Relaxed structures from a DFT study of Ru(acac)2 adsorbed on Ru(0001)

They can include metastable forms and reference structures, such as a clean host or a free molecule. Learned potentials proposed many of the starting structures, and made any amorphous part.

A slab (C10H14O4Ru101), relaxed in rev-vdW-DF2 with the first 50 atoms held:
129
Lattice="13.5531 0 0 -6.7765 11.7373 0 0 0 25" pbc="T T F"
Ru 0 1.565 6
Ru 2.711 1.565 6
Ru 5.421 1.565 6
Ru 8.132 1.565 6
Ru 10.842 1.565 6
Ru -1.355 3.912 6
Ru 1.355 3.912 6
Ru 4.066 3.912 6
Ru 6.777 3.912 6
Ru 9.487 3.912 6
Ru -2.711 6.26 6
Ru 0 6.26 6
Ru 2.711 6.26 6
Ru 5.421 6.26 6
Ru 8.132 6.26 6
Ru -4.066 8.607 6
Ru -1.355 8.607 6
Ru 1.355 8.607 6
Ru 4.066 8.607 6
Ru 6.776 8.607 6
Ru -5.421 10.955 6
Ru -2.711 10.955 6
Ru 0 10.955 6
Ru 2.711 10.955 6
Ru 5.421 10.955 6
Ru 1.355 0.782 8.138
Ru 4.066 0.782 8.138
Ru 6.777 0.782 8.138
Ru 9.487 0.782 8.138
Ru 12.198 0.782 8.138
Ru 0 3.13 8.138
Ru 2.711 3.13 8.138
Ru 5.421 3.13 8.138
Ru 8.132 3.13 8.138
Ru 10.843 3.13 8.138
Ru -1.355 5.477 8.138
Ru 1.355 5.477 8.138
Ru 4.066 5.477 8.138
Ru 6.777 5.477 8.138
Ru 9.487 5.477 8.138
Ru -2.711 7.825 8.138
Ru 0 7.825 8.138
Ru 2.711 7.825 8.138
Ru 5.421 7.825 8.138
Ru 8.132 7.825 8.138
Ru -4.066 10.172 8.138
Ru -1.355 10.172 8.138
Ru 1.355 10.172 8.138
Ru 4.066 10.172 8.138
Ru 6.777 10.172 8.138
Ru -4.057 8.62 10.245
Ru -0.001 1.555 10.27
Ru 2.708 1.563 10.279
Ru 5.419 1.561 10.251
Ru 8.129 1.565 10.275
Ru 10.844 1.564 10.272
Ru -1.355 3.914 10.277
Ru 1.355 3.913 10.277
Ru 4.071 3.903 10.279
Ru 6.776 3.889 10.257
Ru 9.491 3.911 10.29
Ru -2.714 6.254 10.287
Ru -0.009 6.254 10.281
Ru 2.696 6.259 10.288
Ru 5.397 6.273 10.257
Ru 8.146 6.255 10.256
Ru -1.353 8.604 10.276
Ru 1.353 8.604 10.273
Ru 4.053 8.613 10.277
Ru 6.778 8.624 10.284
Ru -0.004 10.947 10.282
Ru 5.43 10.95 10.285
Ru -5.428 10.952 10.265
Ru -2.717 10.95 10.279
Ru 2.707 10.957 10.287
Ru 6.772 0.747 12.329
Ru 1.36 0.802 12.337
Ru 4.066 0.789 12.337
Ru 9.484 0.777 12.329
Ru 12.204 0.806 12.332
Ru 0.016 3.122 12.34
Ru 2.692 3.114 12.34
Ru 10.893 3.099 12.34
Ru -1.353 5.478 12.34
Ru 1.338 5.472 12.344
Ru 4.021 5.494 12.336
Ru 6.681 5.494 12.288
Ru -2.694 7.843 12.33
Ru -0.003 7.824 12.343
Ru 2.671 7.816 12.338
Ru 8.157 7.796 12.302
Ru -4.047 10.169 12.33
Ru -1.37 10.166 12.339
Ru 1.336 10.174 12.338
Ru 4.026 10.2 12.343
Ru 5.432 3.129 12.408
Ru 8.152 3.1 12.426
Ru 9.493 5.467 12.395
Ru 5.399 7.836 12.356
Ru 6.788 10.158 12.513
O 5.949 5.246 14.208
C 6.004 3.837 14.411
C 7.37 3.289 14.543
O 8.873 5.281 14.511
Ru 7.373 6.712 14.472
O 5.818 8.04 14.501
C 5.988 9.398 14.542
H 3.84 9.877 14.516
C 8.639 3.938 14.6
C 7.277 10.014 14.748
H 10.755 3.494 14.828
H 7.38 2.283 14.976
H -6.316 11.068 15.041
C 4.77 10.092 15.103
O 8.649 8.081 15.208
C -5.077 9.351 15.187
H 4.907 11.178 15.171
H 9.662 2.141 15.271
C 9.783 3.232 15.29
H 4.022 3.806 15.273
C 5.028 3.425 15.496
H -3.996 11.203 15.479
H 4.975 2.329 15.567
H -3.013 9.71 15.652
C -3.994 10.165 15.839
H 4.556 9.679 16.107
H 9.829 3.58 16.338
H 5.354 3.83 16.473
H -4.168 10.168 16.93

A slab (C10H14O4Ru101), relaxed in rev-vdW-DF2 with the first 50 atoms held:
129
Lattice="13.5531 0 0 -6.7765 11.7373 0 0 0 25" pbc="T T F"
Ru 0 1.565 6
Ru 2.711 1.565 6
Ru 5.421 1.565 6
Ru 8.132 1.565 6
Ru 10.842 1.565 6
Ru -1.355 3.912 6
Ru 1.355 3.912 6
Ru 4.066 3.912 6
Ru 6.777 3.912 6
Ru 9.487 3.912 6
Ru -2.711 6.26 6
Ru 0 6.26 6
Ru 2.711 6.26 6
Ru 5.421 6.26 6
Ru 8.132 6.26 6
Ru -4.066 8.607 6
Ru -1.355 8.607 6
Ru 1.355 8.607 6
Ru 4.066 8.607 6
Ru 6.776 8.607 6
Ru -5.421 10.955 6
Ru -2.711 10.955 6
Ru 0 10.955 6
Ru 2.711 10.955 6
Ru 5.421 10.955 6
Ru 1.355 0.782 8.138
Ru 4.066 0.782 8.138
Ru 6.777 0.782 8.138
Ru 9.487 0.782 8.138
Ru 12.198 0.782 8.138
Ru 0 3.13 8.138
Ru 2.711 3.13 8.138
Ru 5.421 3.13 8.138
Ru 8.132 3.13 8.138
Ru 10.843 3.13 8.138
Ru -1.355 5.477 8.138
Ru 1.355 5.477 8.138
Ru 4.066 5.477 8.138
Ru 6.777 5.477 8.138
Ru 9.487 5.477 8.138
Ru -2.711 7.825 8.138
Ru 0 7.825 8.138
Ru 2.711 7.825 8.138
Ru 5.421 7.825 8.138
Ru 8.132 7.825 8.138
Ru -4.066 10.172 8.138
Ru -1.355 10.172 8.138
Ru 1.355 10.172 8.138
Ru 4.066 10.172 8.138
Ru 6.777 10.172 8.138
Ru 1.352 3.902 10.238
Ru -0.003 1.559 10.275
Ru 2.709 1.571 10.271
Ru 5.422 1.572 10.272
Ru 8.131 1.566 10.269
Ru 10.839 1.566 10.275
Ru -1.364 3.917 10.281
Ru 4.064 3.92 10.28
Ru 6.765 3.912 10.264
Ru 9.486 3.917 10.272
Ru -2.703 6.263 10.297
Ru -0.012 6.255 10.264
Ru 2.724 6.26 10.281
Ru 5.417 6.261 10.283
Ru 8.132 6.26 10.278
Ru -4.06 8.604 10.278
Ru -1.359 8.603 10.267
Ru 1.368 8.609 10.289
Ru 4.072 8.612 10.279
Ru 6.78 8.608 10.285
Ru -5.422 10.956 10.273
Ru -2.716 10.956 10.27
Ru -0.004 10.958 10.273
Ru 2.706 10.957 10.272
Ru 5.415 10.958 10.269
Ru 1.37 0.781 12.338
Ru 4.063 0.794 12.333
Ru 6.781 0.798 12.337
Ru 9.474 0.785 12.341
Ru 12.197 0.777 12.337
Ru 0.005 3.086 12.322
Ru 2.677 3.122 12.321
Ru 5.436 3.113 12.336
Ru 8.111 3.122 12.329
Ru 10.826 3.085 12.327
Ru 1.342 5.45 12.303
Ru 6.8 5.466 12.328
Ru 9.445 5.471 12.334
Ru 5.473 7.844 12.341
Ru 8.118 7.831 12.333
Ru -4.091 10.195 12.329
Ru -1.372 10.226 12.318
Ru 1.365 10.221 12.325
Ru 4.068 10.206 12.329
Ru 6.772 10.189 12.333
Ru 4.064 5.457 12.429
Ru 0.01 7.892 12.369
Ru 2.709 7.856 12.388
Ru -1.402 5.368 12.495
Ru -2.729 7.866 12.507
O -0.364 8.118 14.401
Ru 0.74 6.395 14.504
C -1.74 8.246 14.534
O -0.949 5.287 14.639
C -2.237 5.701 14.552
C 3.678 7.005 14.632
C -2.614 7.119 14.599
O 2.453 7.526 14.562
C 3.943 5.587 14.698
H 5.731 7.745 14.819
H -1.597 10.39 14.858
H 10.631 3.697 15.01
H 9.322 4.916 14.965
H 4.979 5.35 14.963
H 4.447 8.988 15.026
H -3.581 7.308 15.076
C 2.996 4.612 15.166
C 10.374 4.741 15.244
O 1.732 4.798 15.236
C 4.713 7.94 15.209
C -2.084 9.501 15.299
H -3.169 9.674 15.315
H 4.509 3.083 15.406
H 2.817 2.507 15.565
C 3.506 3.336 15.775
H 10.475 4.887 16.337
H 4.754 7.767 16.302
H -1.709 9.403 16.335
H 3.553 3.471 16.871

A slab (C10H14O4Ru101), relaxed in rev-vdW-DF2 with the first 50 atoms held:
129
Lattice="13.5531 0 0 -6.7765 11.7373 0 0 0 25" pbc="T T F"
Ru 0 1.565 6
Ru 2.711 1.565 6
Ru 5.421 1.565 6
Ru 8.132 1.565 6
Ru 10.842 1.565 6
Ru -1.355 3.912 6
Ru 1.355 3.912 6
Ru 4.066 3.912 6
Ru 6.777 3.912 6
Ru 9.487 3.912 6
Ru -2.711 6.26 6
Ru 0 6.26 6
Ru 2.711 6.26 6
Ru 5.421 6.26 6
Ru 8.132 6.26 6
Ru -4.066 8.607 6
Ru -1.355 8.607 6
Ru 1.355 8.607 6
Ru 4.066 8.607 6
Ru 6.776 8.607 6
Ru -5.421 10.955 6
Ru -2.711 10.955 6
Ru 0 10.955 6
Ru 2.711 10.955 6
Ru 5.421 10.955 6
Ru 1.355 0.782 8.138
Ru 4.066 0.782 8.138
Ru 6.777 0.782 8.138
Ru 9.487 0.782 8.138
Ru 12.198 0.782 8.138
Ru 0 3.13 8.138
Ru 2.711 3.13 8.138
Ru 5.421 3.13 8.138
Ru 8.132 3.13 8.138
Ru 10.843 3.13 8.138
Ru -1.355 5.477 8.138
Ru 1.355 5.477 8.138
Ru 4.066 5.477 8.138
Ru 6.777 5.477 8.138
Ru 9.487 5.477 8.138
Ru -2.711 7.825 8.138
Ru 0 7.825 8.138
Ru 2.711 7.825 8.138
Ru 5.421 7.825 8.138
Ru 8.132 7.825 8.138
Ru -4.066 10.172 8.138
Ru -1.355 10.172 8.138
Ru 1.355 10.172 8.138
Ru 4.066 10.172 8.138
Ru 6.777 10.172 8.138
Ru 5.432 1.57 10.237
Ru -0.009 1.57 10.279
Ru 2.702 1.577 10.28
Ru 8.138 1.564 10.275
Ru 10.841 1.56 10.268
Ru -1.358 3.916 10.284
Ru 1.356 3.909 10.282
Ru 4.059 3.908 10.279
Ru 6.773 3.909 10.271
Ru 9.486 3.913 10.273
Ru -2.712 6.27 10.279
Ru 0 6.261 10.278
Ru 2.716 6.252 10.264
Ru 5.415 6.256 10.273
Ru 8.134 6.258 10.271
Ru -4.061 8.61 10.266
Ru -1.361 8.614 10.297
Ru 1.353 8.606 10.271
Ru 4.065 8.607 10.269
Ru 6.775 8.605 10.273
Ru -2.702 10.947 10.264
Ru -0.001 10.946 10.281
Ru -5.43 10.967 10.289
Ru 2.713 10.951 10.274
Ru 5.418 10.951 10.272
Ru 4.099 0.782 12.302
Ru 6.81 0.807 12.321
Ru 9.493 0.783 12.337
Ru 12.168 0.767 12.328
Ru 5.447 3.106 12.319
Ru 8.125 3.139 12.338
Ru 10.831 3.122 12.332
Ru -0.043 3.162 12.341
Ru 9.48 5.445 12.33
Ru -1.353 5.462 12.333
Ru 1.353 5.501 12.327
Ru 4.07 5.496 12.336
Ru 6.769 5.468 12.332
Ru 0.03 7.791 12.334
Ru 2.729 7.811 12.329
Ru 5.407 7.817 12.337
Ru 8.093 7.787 12.319
Ru 1.404 10.178 12.327
Ru 4.072 10.159 12.342
Ru 6.727 10.158 12.325
Ru 1.328 0.766 12.389
Ru 2.731 3.137 12.428
Ru -4.132 10.149 12.371
Ru -2.738 7.789 12.504
Ru -1.232 10.183 12.497
O -4.141 9.708 14.399
C -3.566 8.45 14.533
Ru -3.197 11.522 14.503
O 1.749 0.712 14.562
C 1.593 2.034 14.632
C -2.155 8.254 14.6
C -1.114 9.287 14.553
O -1.396 10.61 14.64
C 2.694 2.968 14.698
H -0.062 3.452 14.836
H 8.054 7.507 14.849
H -0.51 1.721 15.031
H 2.388 3.985 14.963
H 0.562 7.948 14.958
H 0.965 9.692 15.011
H -1.838 7.32 15.075
O 4.475 1.437 15.233
C 0.271 2.468 15.218
C 4.01 2.627 15.165
C 0.189 8.947 15.242
H 9.456 6.5 15.31
C 9.067 7.527 15.294
H 4.594 4.698 15.401
H 5.928 3.51 15.568
C 4.867 3.702 15.774
H 0.405 2.578 16.312
H 8.962 7.9 16.329
H 0.013 8.955 16.335
H 4.722 3.68 16.869

A slab (C10H14O4Ru101), relaxed in rev-vdW-DF2 with the first 50 atoms held:
129
Lattice="13.5531 0 0 -6.7765 11.7373 0 0 0 25" pbc="T T F"
Ru 0 1.565 6
Ru 2.711 1.565 6
Ru 5.421 1.565 6
Ru 8.132 1.565 6
Ru 10.842 1.565 6
Ru -1.355 3.912 6
Ru 1.355 3.912 6
Ru 4.066 3.912 6
Ru 6.777 3.912 6
Ru 9.487 3.912 6
Ru -2.711 6.26 6
Ru 0 6.26 6
Ru 2.711 6.26 6
Ru 5.421 6.26 6
Ru 8.132 6.26 6
Ru -4.066 8.607 6
Ru -1.355 8.607 6
Ru 1.355 8.607 6
Ru 4.066 8.607 6
Ru 6.776 8.607 6
Ru -5.421 10.955 6
Ru -2.711 10.955 6
Ru 0 10.955 6
Ru 2.711 10.955 6
Ru 5.421 10.955 6
Ru 1.355 0.782 8.138
Ru 4.066 0.782 8.138
Ru 6.777 0.782 8.138
Ru 9.487 0.782 8.138
Ru 12.198 0.782 8.138
Ru 0 3.13 8.138
Ru 2.711 3.13 8.138
Ru 5.421 3.13 8.138
Ru 8.132 3.13 8.138
Ru 10.843 3.13 8.138
Ru -1.355 5.477 8.138
Ru 1.355 5.477 8.138
Ru 4.066 5.477 8.138
Ru 6.777 5.477 8.138
Ru 9.487 5.477 8.138
Ru -2.711 7.825 8.138
Ru 0 7.825 8.138
Ru 2.711 7.825 8.138
Ru 5.421 7.825 8.138
Ru 8.132 7.825 8.138
Ru -4.066 10.172 8.138
Ru -1.355 10.172 8.138
Ru 1.355 10.172 8.138
Ru 4.066 10.172 8.138
Ru 6.777 10.172 8.138
Ru 1.33 3.943 10.228
Ru 2.716 1.546 10.257
Ru 0.009 1.563 10.302
Ru 5.447 1.572 10.271
Ru 8.148 1.565 10.285
Ru 10.851 1.558 10.278
Ru -1.36 3.908 10.288
Ru 4.069 3.921 10.277
Ru 6.783 3.915 10.28
Ru 9.488 3.905 10.278
Ru -2.71 6.254 10.287
Ru 0 6.259 10.264
Ru 2.718 6.268 10.261
Ru 5.426 6.258 10.274
Ru 8.135 6.256 10.285
Ru -4.064 8.6 10.269
Ru -1.354 8.609 10.259
Ru 1.354 8.606 10.274
Ru 4.064 8.601 10.268
Ru 6.774 8.606 10.273
Ru -2.707 10.937 10.27
Ru -0.006 10.944 10.278
Ru -5.427 10.956 10.285
Ru 2.71 10.956 10.278
Ru 5.42 10.955 10.278
Ru 4.202 0.774 12.335
Ru 6.842 0.791 12.331
Ru 9.512 0.773 12.347
Ru 12.187 0.775 12.34
Ru 2.639 3.143 12.263
Ru 8.149 3.127 12.341
Ru 10.842 3.123 12.345
Ru -1.369 5.483 12.336
Ru 6.811 5.494 12.335
Ru 9.505 5.473 12.344
Ru -2.701 7.787 12.329
Ru 0.006 7.829 12.337
Ru 5.417 7.836 12.33
Ru 8.127 7.795 12.325
Ru 2.698 7.855 12.334
Ru 6.726 10.14 12.335
Ru 1.37 10.158 12.34
Ru 4.052 10.162 12.34
Ru 1.351 0.736 12.414
Ru -0.019 3.143 12.36
Ru 5.426 3.14 12.373
Ru 1.371 5.486 12.389
Ru 4.094 5.468 12.431
Ru -4.1 10.105 12.431
Ru -1.372 10.182 12.424
O 1.706 3.304 14.187
O 4.723 0.507 14.324
Ru 3.176 1.836 14.365
C 1.792 4.713 14.393
C -2.02 10.832 14.448
O 1.791 0.356 14.51
O 4.659 3.268 14.459
C 3.153 5.259 14.53
C -3.345 10.193 14.539
C 4.436 4.623 14.553
C -4.664 10.751 14.555
H 6.796 10.194 14.792
H 6.54 5.026 14.896
H 3.158 6.259 14.975
H -3.302 9.18 14.954
H -0.214 4.802 15.193
H 7.962 8.898 15.209
C 7.787 9.981 15.245
C 5.554 5.298 15.318
H 5.453 6.391 15.303
H -0.038 10.87 15.314
C 0.796 5.155 15.447
H 0.771 6.252 15.518
H -0.909 9.332 15.542
C -1.021 10.425 15.516
H -5.827 10.312 16.298
H 1.078 4.739 16.432
H 5.539 4.941 16.363
H -1.37 10.771 16.508
